Relaxed point defects in WC (P-6m2)

Each is one defect in a periodic cell, named by the atoms that it adds and removes. Nearby atoms may have rearranged, and its site needn't be the most stable one. Unless it was free, the lattice is the bulk crystal's, which may come from another functional.

One C vacancy (C31W32), relaxed in r2SCAN:
63
Lattice="-7.2811 2.5223 -5.6716 1.4562 7.5668 -5.6716 7.2811 -2.5223 -5.6716" pbc="T T T"
C 2.891 6.749 -15.597
W -1.446 7.572 -14.179
W 1.455 7.559 -14.15
C 1.465 4.2 -12.759
C 0.004 6.714 -12.763
C 2.907 6.722 -12.762
W 1.463 2.526 -11.371
W 4.37 2.527 -11.342
W -2.91 5.045 -11.342
W 0.001 5.031 -11.343
W 2.917 5.043 -11.342
W 5.835 5.05 -11.343
W -4.367 7.568 -11.342
W -1.455 7.567 -11.338
C 2.884 1.69 -9.925
C 5.824 1.686 -9.925
C -1.447 4.174 -9.925
C 1.45 4.175 -9.925
C 4.374 4.207 -9.925
C 7.3 4.225 -9.925
C -2.916 6.724 -9.925
C 0.001 6.719 -9.925
C 2.916 6.723 -9.925
W 2.901 0.008 -8.507
W -1.464 2.525 -8.479
W 1.463 2.526 -8.479
W 4.37 2.527 -8.509
W 7.282 2.52 -8.513
W -2.91 5.045 -8.508
W 0.001 5.031 -8.507
W 2.917 5.043 -8.509
W -4.367 7.568 -8.508
W -1.455 7.567 -8.513
C 4.361 -0.831 -7.087
C 7.279 -0.842 -7.079
C -2.921 1.691 -7.092
C -0.002 1.68 -7.1
C 2.914 1.691 -7.092
C 5.819 1.679 -7.089
C -4.367 4.213 -7.087
C -1.463 4.201 -7.09
C 1.465 4.2 -7.092
C 4.375 4.208 -7.087
C -2.906 6.73 -7.092
C 0.004 6.714 -7.087
C 2.907 6.722 -7.089
W -0.001 0 -5.668
W 2.911 0.002 -5.666
W 5.817 0.003 -5.7
W -4.38 2.53 -5.672
W -1.457 2.521 -5.668
W 1.453 2.52 -5.668
W 0.001 5.043 -5.666
W 1.455 7.559 -5.7
C 4.396 -0.835 -4.254
C -2.919 1.686 -4.254
C -0.002 1.68 -4.254
C 2.915 1.682 -4.254
C 1.458 4.206 -4.254
W -0.001 0 -2.839
W 2.911 0.002 -2.841
W -1.457 2.521 -2.839
W 1.453 2.52 -2.84
